Relaxed point defects in Ag2GaAlO4 (P-3m1)

Each is one defect in a periodic cell, named by the atoms that it adds and removes. Nearby atoms may have rearranged, and its site needn't be the most stable one. Unless it was free, the lattice is the bulk crystal's, which may come from another functional.

Ag in place of one Ga atom (Ag25Al12Ga11O48, charge -1, atomic moments summing to 1 μB), loosely relaxed in r2SCAN:
96
Lattice="8.7933 5.0768 0 0 10.1537 0 0 0 12.3489" pbc="T T T"
Ag 0.001 0 -0.001
Ga 4.398 2.538 0
Ga 0.001 5.077 0
Ga 2.929 5.083 0
Ga 5.843 5.063 0.047
Ga 4.398 7.614 0
Ga 7.324 7.626 0.008
Ga 5.866 10.147 0
Ga 7.306 12.68 0.043
O 2.935 1.694 1.018
O 1.466 4.248 1.015
O 4.339 4.226 1.04
O 0.004 6.762 1.043
O 2.937 6.763 1.026
O 5.858 6.777 1.049
O 4.407 9.298 1.012
O 7.324 9.321 1.031
O 5.827 11.797 1.037
O 0.02 1.868 1.071
O 1.619 9.236 1.061
O 7.058 14.227 1.175
Ag 0.001 1.702 3.129
Ag 1.464 4.232 3.11
Ag 4.386 4.227 3.131
Ag -0.001 6.772 3.132
Ag 2.932 6.768 3.121
Ag 5.865 6.767 3.138
Ag 1.473 9.302 3.122
Ag 4.397 9.304 3.108
Ag 7.327 9.309 3.126
Ag 2.929 11.844 3.107
Ag 5.854 11.838 3.129
Ag 7.292 4.21 3.185
O 2.936 1.694 5.221
O 1.467 4.232 5.227
O 4.404 4.233 5.246
O 0 6.769 5.242
O 2.935 6.766 5.234
O 5.864 6.767 5.247
O 8.787 6.767 5.232
O 1.463 9.302 5.226
O 4.401 9.306 5.226
O 7.328 9.309 5.239
O 5.869 11.85 5.244
O 7.332 4.233 5.266
Al 1.467 2.539 6.159
Al 0.002 5.077 6.174
Al 2.934 5.075 6.174
Al 5.864 5.078 6.193
Al 1.469 7.614 6.171
Al 4.399 7.615 6.174
Al 7.329 7.616 6.178
Al 0.002 10.153 6.174
Al 2.934 10.152 6.155
Al 5.864 10.155 6.175
Al 4.399 12.692 6.174
Al 7.331 12.691 6.19
O 0.005 3.384 7.107
O 2.928 3.38 7.105
O 1.469 5.921 7.11
O 4.396 5.924 7.123
O 7.335 5.928 7.123
O 0.011 8.463 7.116
O 2.934 8.463 7.102
O 5.863 8.465 7.115
O 1.466 10.997 7.082
O 4.394 10.997 7.103
O 7.331 10.998 7.122
O 5.862 13.536 7.127
Ag 0.004 3.381 9.217
Ag 2.941 3.392 9.22
Ag 1.47 5.92 9.223
Ag 4.4 5.926 9.24
Ag 7.323 5.928 9.227
Ag 0.003 8.45 9.219
Ag 2.931 8.463 9.211
Ag 5.864 8.462 9.228
Ag 1.505 11.021 9.163
Ag 4.411 11.003 9.217
Ag 7.332 10.997 9.239
Ag 5.868 13.54 9.241
O 1.738 1.004 11.174
O 2.969 3.433 11.312
O 1.472 5.909 11.318
O 4.388 5.931 11.337
O 7.176 5.993 11.287
O 2.937 8.453 11.301
O 5.858 8.467 11.324
O 8.79 8.468 11.307
O 4.456 11.005 11.309
O 7.329 10.981 11.335
O 8.776 13.361 11.277
O 5.86 13.536 11.331
Ga 1.489 2.55 12.307
Ga 1.47 7.603 12.341
Ga 2.952 10.167 12.302

Ga in place of one O atom (Ag24Al12Ga13O47, charge +1), loosely relaxed in r2SCAN:
96
Lattice="8.7933 5.0768 0 0 10.1537 0 0 0 12.3489" pbc="T T T"
Ga 4.404 2.562 0.012
Ga 5.85 5.095 0.017
Ga 1.473 7.647 0.019
Ga 4.393 7.639 0.014
Ga 2.944 10.174 0.02
Ga 7.322 12.723 0.02
O 2.878 1.741 0.96
O 1.382 4.203 0.976
O 4.37 4.254 1.029
O 7.345 4.296 1.031
O 0.001 6.793 1.025
O 2.928 6.78 1.039
O 5.912 6.812 0.965
O 4.424 9.333 1.033
O 7.409 9.295 0.985
O 1.447 9.372 1.032
O 5.864 11.861 1.04
Ga 8.791 7.761 1.604
Ag 2.875 1.706 3.102
Ag 4.398 4.237 3.138
Ag 0.001 6.752 3.134
Ag 2.965 6.76 3.139
Ag 5.927 6.776 3.105
Ag 1.498 9.241 3.143
Ag 4.4 9.311 3.138
Ag 5.829 11.835 3.14
Ag 7.304 14.324 3.143
Ag 1.5 4.248 3.182
Ag 7.302 9.33 3.181
Ag 0.015 1.381 3.476
O 2.921 1.686 5.233
O 4.396 4.227 5.232
O 2.931 6.769 5.229
O 5.869 6.762 5.233
O 1.459 9.308 5.25
O 4.396 9.304 5.231
O 5.86 11.844 5.229
O 8.792 11.85 5.235
O 1.469 4.236 5.277
O 7.322 9.313 5.273
O 7.332 14.383 5.25
O 8.791 6.75 5.49
Al 1.474 2.536 6.221
Al -0.001 5.091 6.183
Al 2.929 5.08 6.178
Al 5.85 5.069 6.179
Al 1.47 7.615 6.179
Al 4.394 7.607 6.165
Al 7.315 7.612 6.221
Al 2.941 10.147 6.179
Al 5.862 10.157 6.178
Al 4.397 12.684 6.164
Al 7.322 12.691 6.178
Al 8.792 15.219 6.269
O 2.941 3.378 7.105
O 1.469 5.94 7.118
O 4.386 5.919 7.11
O 0 8.453 7.131
O 2.939 8.452 7.116
O 5.851 8.456 7.106
O 8.791 8.509 7.126
O 4.406 10.995 7.11
O 7.322 11.016 7.117
O 5.853 13.527 7.115
O 7.268 5.889 7.162
O 1.523 10.966 7.163
Ag 8.792 8.525 9.137
Ag 2.955 3.411 9.174
Ag 5.859 3.389 9.226
Ag 1.48 5.949 9.21
Ag 4.401 5.94 9.213
Ag 7.311 5.902 9.207
Ag 2.932 8.469 9.227
Ag 5.838 8.487 9.179
Ag 1.475 10.981 9.209
Ag 4.39 11.015 9.214
Ag 7.312 11.025 9.21
Ag 8.792 13.529 9.227
O 0.002 3.468 11.17
O 2.973 3.447 11.27
O 5.866 3.411 11.348
O 7.35 5.893 11.283
O 1.493 5.959 11.323
O 4.411 5.958 11.326
O 0.002 8.456 11.329
O 5.829 8.521 11.278
O 1.444 10.974 11.286
O 4.385 11.032 11.328
O 7.303 11.037 11.323
O 2.931 8.49 11.35
Ga 1.513 2.555 12.045
Ga 7.288 7.624 12.052
Ga 2.946 5.116 12.333
Ga 0 5.162 12.255
Ga 0 10.13 12.293
Ga 5.85 10.192 12.337

Ga in place of one O atom (Ag24Al12Ga13O47, charge +3), loosely relaxed in r2SCAN:
96
Lattice="8.7933 5.0768 0 0 10.1537 0 0 0 12.3489" pbc="T T T"
Ga 4.425 2.568 0.015
Ga 5.868 5.089 0.03
Ga 1.475 7.61 0.009
Ga 4.368 7.645 0.015
Ga 2.926 10.165 0.031
Ga 7.317 12.687 0.01
O 2.872 1.749 0.988
O 1.388 4.177 1.027
O 4.383 4.256 1.039
O 7.356 4.264 1.036
O -0.001 6.756 1.02
O 2.93 6.764 1.042
O 5.922 6.825 0.988
O 1.437 9.336 1.035
O 4.411 9.333 1.038
O 7.401 9.258 1.021
O 5.863 11.843 1.043
Ga 8.789 8.133 1.831
Ag 2.875 1.72 3.121
Ag 4.431 4.259 3.141
Ag 0.001 6.756 3.132
Ag 3.012 6.797 3.141
Ag 5.922 6.795 3.122
Ag 1.513 9.191 3.14
Ag 4.363 9.334 3.142
Ag 5.783 11.876 3.144
Ag 7.282 14.272 3.14
Ag 1.626 4.387 3.225
Ag 7.167 9.471 3.222
Ag 0.006 1.262 3.291
O 2.921 1.687 5.22
O 4.396 4.229 5.219
O 0 6.763 5.221
O 2.934 6.764 5.219
O 5.873 6.764 5.22
O 1.464 9.305 5.226
O 4.398 9.306 5.223
O 5.859 11.841 5.222
O 7.33 14.383 5.226
O 0.001 1.683 5.332
O 1.462 4.23 5.267
O 7.332 9.307 5.265
Al 1.466 2.527 6.196
Al 0 5.081 6.194
Al 2.935 5.078 6.186
Al 5.859 5.071 6.175
Al 1.469 7.614 6.171
Al 4.398 7.609 6.165
Al 7.328 7.605 6.195
Al 0.001 10.149 6.22
Al 2.936 10.148 6.175
Al 5.859 10.154 6.187
Al 4.397 12.686 6.165
Al 7.324 12.691 6.171
O 0 3.396 7.13
O 2.938 3.377 7.095
O 1.469 5.932 7.111
O 4.396 5.92 7.105
O 7.305 5.904 7.135
O 0 8.456 7.104
O 2.935 8.454 7.109
O 5.858 8.453 7.096
O 1.49 10.98 7.135
O 4.398 10.997 7.107
O 7.325 11.009 7.111
O 5.859 13.533 7.108
Ag 2.961 3.414 9.159
Ag 5.869 3.391 9.216
Ag 1.48 5.928 9.198
Ag 4.414 5.944 9.205
Ag 7.334 5.911 9.216
Ag -0.001 8.435 9.188
Ag 2.924 8.467 9.216
Ag 5.831 8.489 9.159
Ag 8.792 8.466 9.197
Ag 1.461 10.986 9.217
Ag 4.378 11.021 9.206
Ag 7.311 11.007 9.199
O 0 3.343 11.344
O 5.884 3.411 11.348
O 3.005 3.469 11.267
O 1.501 5.907 11.322
O 4.449 5.972 11.328
O -0.001 8.388 11.298
O 2.909 8.487 11.348
O 5.788 8.545 11.265
O 4.345 11.048 11.328
O 7.293 10.986 11.322
O 1.391 0.853 11.365
O 7.402 5.929 11.363
Ga 1.615 2.572 12.084
Ga 7.177 7.649 12.082
Ga -0.001 5.156 12.236
Ga 2.993 5.13 12.314
Ga 0 10.013 12.258
Ga 5.801 10.207 12.314

Ga in place of one O atom (Ag24Al12Ga13O47, charge -1), loosely relaxed in r2SCAN:
96
Lattice="8.7933 5.0768 0 0 10.1537 0 0 0 12.3489" pbc="T T T"
Ga 5.833 5.13 0.011
Ga 1.454 7.672 0.007
Ga 4.367 7.668 0.006
Ga 2.927 10.203 0.012
Ga 7.313 12.756 0.007
O 2.884 1.772 0.94
O 7.325 9.387 0.938
O 1.373 4.213 0.961
O 4.356 4.285 1.019
O 7.322 4.325 1.025
O 2.909 6.796 1.029
O 5.863 6.833 0.962
O 1.445 9.379 1.008
O 4.399 9.359 1.014
O 5.85 11.913 1.022
O 8.78 11.901 1.012
Ga 8.689 7.575 1.643
Ag 4.405 4.22 3.132
Ag 0.009 6.722 3.133
Ag 2.98 6.713 3.132
Ag 5.981 6.764 3.109
Ag 1.559 9.156 3.142
Ag 4.435 9.286 3.13
Ag 2.932 11.824 3.101
Ag 5.86 11.824 3.13
Ag 7.329 14.326 3.145
Ag 1.467 4.163 3.155
Ag 7.347 9.285 3.164
Ag 0.188 1.29 3.512
O 4.404 4.208 5.239
O 2.94 6.748 5.233
O 5.882 6.741 5.25
O 4.407 9.286 5.239
O 5.87 11.831 5.232
O 1.474 4.217 5.274
O 0.01 6.762 5.252
O 1.467 9.292 5.286
O 7.333 9.298 5.29
O 2.93 11.824 5.263
O 7.341 14.373 5.267
O 8.792 6.74 5.516
Al 1.484 2.524 6.235
Al 0.006 5.076 6.182
Al 2.935 5.065 6.171
Al 5.858 5.053 6.183
Al 1.478 7.603 6.184
Al 4.404 7.591 6.161
Al 7.321 7.604 6.226
Al 2.95 10.13 6.185
Al 5.872 10.141 6.172
Al 4.403 12.666 6.165
Al 7.329 12.678 6.18
Al 0.007 10.124 6.286
O 0.01 3.425 7.141
O 2.947 3.374 7.109
O 1.478 5.924 7.114
O 4.392 5.903 7.103
O 0 8.433 7.141
O 2.954 8.43 7.107
O 5.86 8.441 7.103
O 4.42 10.978 7.1
O 7.328 11.003 7.111
O 5.855 13.511 7.112
O 7.274 5.874 7.176
O 1.531 10.956 7.174
Ag 2.955 3.414 9.177
Ag 5.858 3.393 9.221
Ag 4.394 5.947 9.208
Ag 7.311 5.911 9.222
Ag 1.475 5.953 9.212
Ag 2.931 8.472 9.22
Ag 5.83 8.488 9.171
Ag 8.792 8.526 9.152
Ag 1.483 10.987 9.223
Ag 4.393 11.014 9.206
Ag 7.312 11.035 9.2
Ag 8.791 13.536 9.235
O 8.79 8.562 11.179
O 1.422 0.874 11.291
O 2.961 3.478 11.261
O 5.855 3.451 11.335
O 7.332 5.935 11.288
O 1.465 5.976 11.322
O 4.389 5.981 11.316
O 2.91 8.514 11.338
O 5.8 8.54 11.256
O 4.371 11.065 11.317
O 7.299 11.082 11.297
O 8.777 13.578 11.327
Ga 1.505 2.6 12.084
Ga 7.259 7.68 12.074
Ga 4.394 2.598 12.347
Ga 2.925 5.141 12.331
Ga 8.782 5.098 12.315
Ga 5.834 10.231 12.322
Ga 8.765 10.25 12.282

Ga in place of one O atom (Ag24Al12Ga13O47, charge +2, atomic moments summing to 0.8 μB), loosely relaxed in r2SCAN:
96
Lattice="8.7933 5.0768 0 0 10.1537 0 0 0 12.3489" pbc="T T T"
Ga 4.41 2.564 0.012
Ga 5.859 5.091 0.023
Ga 1.474 7.626 0.012
Ga 4.383 7.641 0.012
Ga 2.936 10.167 0.024
Ga 7.319 12.704 0.013
O 2.876 1.741 0.981
O 1.386 4.201 0.995
O 4.376 4.254 1.035
O 7.347 4.276 1.039
O -0.001 6.772 1.02
O 2.93 6.769 1.038
O 5.917 6.817 0.981
O 1.446 9.349 1.038
O 4.418 9.331 1.036
O 7.403 9.285 0.991
O 5.862 11.85 1.039
Ga 8.787 8.012 1.745
Ag 2.87 1.714 3.115
Ag 4.414 4.248 3.14
Ag 0.001 6.75 3.131
Ag 2.998 6.776 3.141
Ag 5.93 6.788 3.115
Ag 1.521 9.191 3.142
Ag 4.384 9.322 3.142
Ag 5.796 11.855 3.142
Ag 7.275 14.273 3.142
Ag 1.576 4.337 3.211
Ag 7.219 9.421 3.21
Ag 0.01 1.258 3.343
O 2.923 1.688 5.224
O 4.397 4.229 5.227
O -0.001 6.768 5.226
O 2.933 6.768 5.226
O 5.871 6.765 5.224
O 1.464 9.306 5.235
O 4.397 9.306 5.228
O 5.859 11.844 5.227
O 7.33 14.383 5.234
O 1.468 4.236 5.281
O 7.326 9.313 5.28
O 0 1.682 5.381
Al 1.469 2.532 6.201
Al 0 5.085 6.191
Al 2.933 5.078 6.186
Al 5.856 5.072 6.176
Al 1.469 7.617 6.175
Al 4.397 7.61 6.167
Al 7.325 7.609 6.2
Al 2.938 10.149 6.177
Al 0 10.151 6.235
Al 5.861 10.155 6.187
Al 4.397 12.687 6.167
Al 7.325 12.693 6.175
O 0 3.406 7.127
O 2.941 3.376 7.104
O 1.469 5.939 7.116
O 4.393 5.921 7.108
O 7.293 5.902 7.141
O 0 8.459 7.114
O 2.936 8.455 7.112
O 5.853 8.453 7.104
O 1.501 10.978 7.142
O 4.401 10.997 7.109
O 7.325 11.016 7.116
O 5.858 13.533 7.112
Ag -0.001 3.41 9.166
Ag 2.954 3.409 9.172
Ag 5.864 3.393 9.221
Ag 1.48 5.939 9.202
Ag 4.407 5.941 9.209
Ag 7.326 5.91 9.211
Ag -0.001 8.448 9.206
Ag 2.929 8.469 9.222
Ag 5.838 8.485 9.172
Ag 1.467 10.986 9.213
Ag 4.385 11.018 9.209
Ag 7.312 11.017 9.202
O 1.416 0.837 11.33
O 0 3.403 11.252
O 2.978 3.449 11.275
O 5.873 3.41 11.348
O 1.498 5.935 11.316
O 7.378 5.913 11.328
O 4.43 5.963 11.326
O 0 8.425 11.314
O 2.921 8.487 11.349
O 5.815 8.525 11.275
O 4.364 11.039 11.327
O 7.295 11.014 11.316
Ga 1.552 2.559 12.093
Ga 7.241 7.635 12.09
Ga 0 5.162 12.231
Ga 2.97 5.119 12.318
Ga 0 10.07 12.285
Ga 5.825 10.197 12.319

Ga in place of one Ag atom (Ag23Al12Ga13O48, charge +2), loosely relaxed in r2SCAN:
96
Lattice="8.7933 5.0768 0 0 10.1537 0 0 0 12.3489" pbc="T T T"
Ga 1.495 2.555 0.013
Ga 5.862 5.078 0.009
Ga 7.297 7.634 0.016
Ga 0.001 10.119 0.014
Ga 2.928 10.154 0.006
Ga 5.852 10.158 -0.001
Ga 8.79 10.152 0.009
O 2.924 1.698 1.049
O 4.398 4.233 1.039
O 2.928 6.769 1.033
O 5.866 6.775 1.049
O 1.457 9.31 1.049
O 4.391 9.311 1.032
O 5.86 11.848 1.033
O 8.791 11.842 1.036
O 1.464 4.222 1.051
O 7.334 4.235 1.051
O 7.324 9.301 1.05
O 8.791 6.77 1.302
Ga 0.009 1.696 3.14
Ag 2.902 1.694 3.125
Ag 1.447 4.198 3.124
Ag 4.399 4.233 3.126
Ag 7.348 4.262 3.124
Ag 2.927 6.763 3.125
Ag 5.887 6.773 3.125
Ag 1.452 9.329 3.125
Ag 4.394 9.31 3.125
Ag 7.335 9.285 3.126
Ag 8.792 11.843 3.125
Ag 5.863 11.854 3.125
O 8.792 6.77 4.993
O 2.926 1.702 5.207
O 1.469 4.221 5.203
O 4.404 4.237 5.222
O 2.93 6.769 5.223
O 5.864 6.78 5.209
O 1.455 9.307 5.209
O 4.387 9.313 5.224
O 7.32 9.301 5.21
O 5.862 11.848 5.223
O 8.792 11.836 5.222
O 7.338 14.385 5.205
Al 4.409 2.547 6.17
Al 1.502 2.56 6.171
Al 2.943 5.085 6.17
Al 5.869 5.082 6.162
Al 1.464 7.6 6.17
Al 4.383 7.625 6.171
Al 7.289 7.637 6.171
Al -0.001 10.112 6.171
Al 8.792 10.147 6.162
Al 2.926 10.157 6.162
Al 5.846 10.161 6.171
Al 7.328 12.678 6.17
O 1.423 0.871 7.051
O 0 3.336 7.051
O 2.943 3.393 7.105
O 5.879 3.397 7.104
O 1.464 5.902 7.105
O 4.413 5.933 7.104
O 7.37 5.948 7.052
O 2.912 8.47 7.106
O 5.85 8.469 7.108
O 4.379 11.012 7.107
O 7.326 10.981 7.104
O 8.792 13.525 7.106
Ag 1.447 0.857 9.219
Ag -0.001 3.364 9.221
Ag 2.935 3.387 9.22
Ag 5.874 3.394 9.219
Ag 1.464 5.908 9.22
Ag 4.407 5.93 9.219
Ag 7.345 5.935 9.222
Ag 0 8.458 9.22
Ag 2.918 8.467 9.219
Ag 5.858 8.464 9.222
Ag 4.385 11.008 9.22
Ag 7.326 10.988 9.219
O 2.939 3.39 11.326
O 5.879 3.396 11.328
O 1.464 5.903 11.33
O 4.412 5.932 11.327
O 2.915 8.469 11.327
O 5.854 8.466 11.327
O 4.381 11.01 11.328
O 7.327 10.982 11.327
O 8.792 13.529 11.326
O 1.426 0.87 11.384
O 0.001 3.338 11.387
O 7.369 5.946 11.389
Ga 4.405 2.546 12.347
Ga 2.942 5.081 12.347
Ga 1.463 7.605 12.347
Ga 4.387 7.622 12.347
Ga 7.328 12.681 12.347

Ga in place of one Ag atom (Ag23Al12Ga13O48, charge +1, atomic moments summing to 0.9 μB), loosely relaxed in r2SCAN:
96
Lattice="8.7933 5.0768 0 0 10.1537 0 0 0 12.3489" pbc="T T T"
Ga 1.47 2.542 -0.001
Ga 4.398 2.54 0.002
Ga 0 5.077 0.002
Ga 2.932 5.079 0.003
Ga 5.862 5.077 0.003
Ga 1.465 7.613 0.002
Ga 4.394 7.617 0.003
Ga 7.322 7.618 0.001
Ga 2.931 10.153 0.001
Ga 5.859 10.155 0.002
Ga 7.327 12.69 0.003
Ga 8.792 15.224 0
O 2.923 1.694 1.037
O 1.462 4.225 1.038
O 4.396 4.232 1.036
O 7.331 4.237 1.039
O 2.93 6.769 1.037
O 5.867 6.771 1.037
O 1.46 9.313 1.036
O 4.394 9.309 1.035
O 7.328 9.302 1.036
O 5.861 11.847 1.037
O 8.792 11.846 1.036
O 8.791 6.769 1.111
Ga 0.014 1.701 3.125
Ag 2.892 1.693 3.126
Ag 1.442 4.192 3.127
Ag 4.397 4.232 3.127
Ag 7.35 4.271 3.127
Ag 2.93 6.768 3.128
Ag 5.898 6.771 3.126
Ag 1.447 9.339 3.126
Ag 4.395 9.308 3.127
Ag 7.343 9.276 3.126
Ag 5.861 11.848 3.128
Ag 8.792 11.846 3.127
O 2.926 1.695 5.221
O 1.463 4.227 5.221
O 4.397 4.233 5.223
O 7.33 4.235 5.22
O 2.929 6.77 5.224
O 5.864 6.772 5.221
O 8.791 6.769 5.15
O 1.461 9.31 5.22
O 4.394 9.309 5.226
O 7.327 9.304 5.221
O 5.861 11.847 5.224
O 8.792 11.845 5.224
Al 1.474 2.544 6.174
Al 4.399 2.542 6.172
Al 2.934 5.079 6.172
Al 5.861 5.078 6.169
Al 1.464 7.612 6.172
Al 4.393 7.618 6.172
Al 7.317 7.622 6.172
Al -0.001 10.143 6.172
Al 2.929 10.154 6.169
Al 5.858 10.156 6.172
Al 8.791 10.153 6.17
Al 7.327 12.688 6.171
O 1.45 0.855 7.091
O 2.932 3.386 7.107
O 5.867 3.389 7.106
O 1.464 5.917 7.106
O 4.401 5.927 7.107
O 7.342 5.932 7.091
O 8.792 8.444 7.091
O 2.924 8.464 7.107
O 5.86 8.463 7.109
O 4.391 11.004 7.107
O 7.326 10.995 7.108
O 8.792 13.537 7.108
Ag 1.459 0.849 9.218
Ag 2.932 3.387 9.221
Ag 5.864 3.386 9.221
Ag 1.464 5.92 9.22
Ag 4.398 5.925 9.221
Ag 7.331 5.926 9.218
Ag 2.927 8.462 9.221
Ag 5.858 8.463 9.222
Ag 8.792 8.457 9.218
Ag 4.393 11.002 9.22
Ag 7.326 10.998 9.221
Ag 8.792 13.535 9.221
O 1.454 0.853 11.34
O 0 3.371 11.34
O 2.933 3.386 11.329
O 5.866 3.387 11.33
O 1.465 5.918 11.329
O 4.4 5.925 11.33
O 7.339 5.93 11.339
O 0 8.46 11.329
O 2.927 8.463 11.328
O 5.861 8.462 11.329
O 4.393 11.003 11.328
O 7.327 10.996 11.33

Al in place of one O atom (Ag24Al13Ga12O47, charge +1), loosely relaxed in r2SCAN:
96
Lattice="8.7933 5.0768 0 0 10.1537 0 0 0 12.3489" pbc="T T T"
Ga 5.843 5.066 0.016
Ga 1.474 7.64 0.025
Ga 4.4 7.611 0.018
Ga 2.952 10.143 0.018
Ga 4.394 12.687 0.017
Ga 7.32 12.717 0.025
O 2.878 1.707 0.966
O 1.346 4.196 0.976
O 4.359 4.23 1.038
O 7.341 4.28 1.04
O 0 6.763 1.008
O 2.922 6.752 1.043
O 5.914 6.781 0.968
O 4.436 9.307 1.041
O 7.449 9.279 0.981
O 1.452 9.356 1.04
O 5.87 11.832 1.044
Al 0.001 3.126 1.623
Ag 2.871 1.72 3.103
Ag 4.43 4.256 3.143
Ag 0.002 6.751 3.122
Ag 2.968 6.797 3.143
Ag 5.929 6.795 3.104
Ag 1.458 9.31 3.144
Ag 4.369 9.328 3.145
Ag 5.826 11.873 3.146
Ag 7.34 14.386 3.144
Ag 1.589 4.306 3.239
Ag 7.215 9.384 3.241
Ag 0.003 1.613 3.342
O 4.394 4.229 5.236
O 2.929 6.768 5.233
O 5.861 6.767 5.229
O 1.464 9.306 5.237
O 4.399 9.306 5.236
O 2.931 11.844 5.229
O 5.863 11.844 5.235
O 8.792 11.843 5.227
O 7.328 14.382 5.236
O 1.472 4.237 5.321
O 7.319 9.314 5.319
O 8.792 6.738 5.424
Al 1.472 2.527 6.213
Al 0 5.087 6.199
Al 2.931 5.078 6.199
Al 5.851 5.071 6.174
Al 1.467 7.618 6.175
Al 4.393 7.608 6.173
Al 7.32 7.604 6.213
Al -0.001 10.143 6.226
Al 2.941 10.149 6.175
Al 5.861 10.155 6.2
Al 4.399 12.685 6.173
Al 7.325 12.695 6.175
O 2.949 3.37 7.122
O 1.465 5.949 7.124
O 4.386 5.919 7.116
O 7.28 5.894 7.134
O 5.844 8.448 7.123
O 0 8.459 7.118
O 2.934 8.457 7.114
O 8.792 8.481 7.125
O 1.513 10.971 7.135
O 4.406 10.995 7.115
O 7.327 11.025 7.125
O 5.858 13.533 7.115
Ag 8.79 8.504 9.135
Ag 2.945 3.395 9.197
Ag 5.854 3.382 9.229
Ag 1.485 5.948 9.203
Ag 4.401 5.928 9.219
Ag 7.308 5.884 9.181
Ag 2.936 8.461 9.23
Ag 5.844 8.471 9.199
Ag 1.478 10.964 9.181
Ag 4.389 11.004 9.22
Ag 7.307 11.024 9.204
Ag 8.792 13.528 9.226
O 0 3.452 11.17
O 2.936 3.408 11.299
O 7.331 5.843 11.255
O 4.405 5.928 11.333
O 1.511 5.953 11.306
O 0.001 8.447 11.34
O 5.861 8.484 11.304
O 1.467 10.919 11.255
O 4.392 11.004 11.334
O 7.285 11.031 11.308
O 5.851 3.383 11.357
O 2.945 8.46 11.358
Ga 1.479 2.468 12.07
Ga 7.317 7.545 12.073
Ga 0.001 5.181 12.156
Ga 2.94 5.086 12.332
Ga 0 10.141 12.308
Ga 5.855 10.164 12.335

Al in place of one O atom (Ag24Al13Ga12O47, charge +3), loosely relaxed in r2SCAN:
96
Lattice="8.7933 5.0768 0 0 10.1537 0 0 0 12.3489" pbc="T T T"
Ga 5.865 5.074 0.028
Ga 1.476 7.603 0.014
Ga 4.374 7.628 0.015
Ga 2.929 10.15 0.029
Ga 4.42 12.704 0.015
Ga 7.317 12.68 0.015
O 2.882 1.728 0.992
O 1.364 4.152 1.043
O 4.379 4.241 1.041
O 7.353 4.249 1.038
O 0 6.729 1.009
O 2.927 6.747 1.042
O 5.912 6.804 0.992
O 7.427 9.233 1.042
O 1.441 9.322 1.037
O 4.415 9.317 1.04
O 5.866 11.826 1.042
Al 8.791 8.369 1.811
Ag 2.878 1.725 3.124
Ag 4.46 4.271 3.143
Ag 0.002 6.742 3.126
Ag 3.001 6.823 3.143
Ag 5.919 6.803 3.125
Ag 1.47 9.249 3.141
Ag 4.334 9.344 3.145
Ag 5.792 11.902 3.145
Ag 7.324 14.326 3.142
Ag 0.002 1.45 3.177
Ag 1.686 4.391 3.26
Ag 7.109 9.474 3.258
O 2.926 1.692 5.223
O 4.395 4.233 5.221
O 7.328 4.23 5.22
O -0.001 6.76 5.219
O 2.932 6.766 5.221
O 5.868 6.769 5.223
O 1.465 9.306 5.22
O 4.398 9.309 5.225
O 5.86 11.843 5.225
O 0.001 1.679 5.29
O 1.462 4.23 5.29
O 7.331 9.308 5.288
Al 0 0 6.194
Al 1.462 2.524 6.189
Al 0 5.081 6.201
Al 2.936 5.078 6.197
Al 5.86 5.074 6.173
Al 1.468 7.618 6.168
Al 4.396 7.612 6.169
Al 7.332 7.602 6.19
Al 2.934 10.15 6.174
Al 5.858 10.155 6.198
Al 4.398 12.689 6.169
Al 7.325 12.695 6.169
O 0 3.385 7.132
O 2.941 3.376 7.104
O 5.861 3.383 7.11
O 1.467 5.938 7.114
O 4.396 5.922 7.108
O 7.311 5.908 7.122
O 0 8.461 7.097
O 2.932 8.458 7.11
O 5.854 8.452 7.105
O 1.483 10.984 7.122
O 4.398 10.999 7.11
O 7.327 11.015 7.115
Ag 2.956 3.402 9.171
Ag 5.867 3.386 9.217
Ag 1.484 5.926 9.194
Ag 4.415 5.937 9.205
Ag 7.336 5.902 9.205
Ag 0 8.432 9.186
Ag 2.927 8.462 9.217
Ag 5.837 8.479 9.171
Ag 8.792 8.452 9.198
Ag 1.46 10.976 9.206
Ag 4.377 11.013 9.206
Ag 7.307 11.004 9.195
O -0.001 3.333 11.348
O 2.984 3.451 11.284
O 1.514 5.898 11.315
O 4.449 5.956 11.325
O 0 8.379 11.302
O 5.809 8.528 11.283
O 4.346 11.032 11.325
O 7.28 10.976 11.316
O 1.394 0.829 11.356
O 5.878 3.395 11.352
O 7.399 5.906 11.354
O 2.916 8.471 11.352
Ga 1.603 2.533 12.107
Ga 7.19 7.609 12.105
Ga 0 5.162 12.173
Ga 2.998 5.116 12.312
Ga 0.001 10.009 12.273
Ga 5.797 10.193 12.312
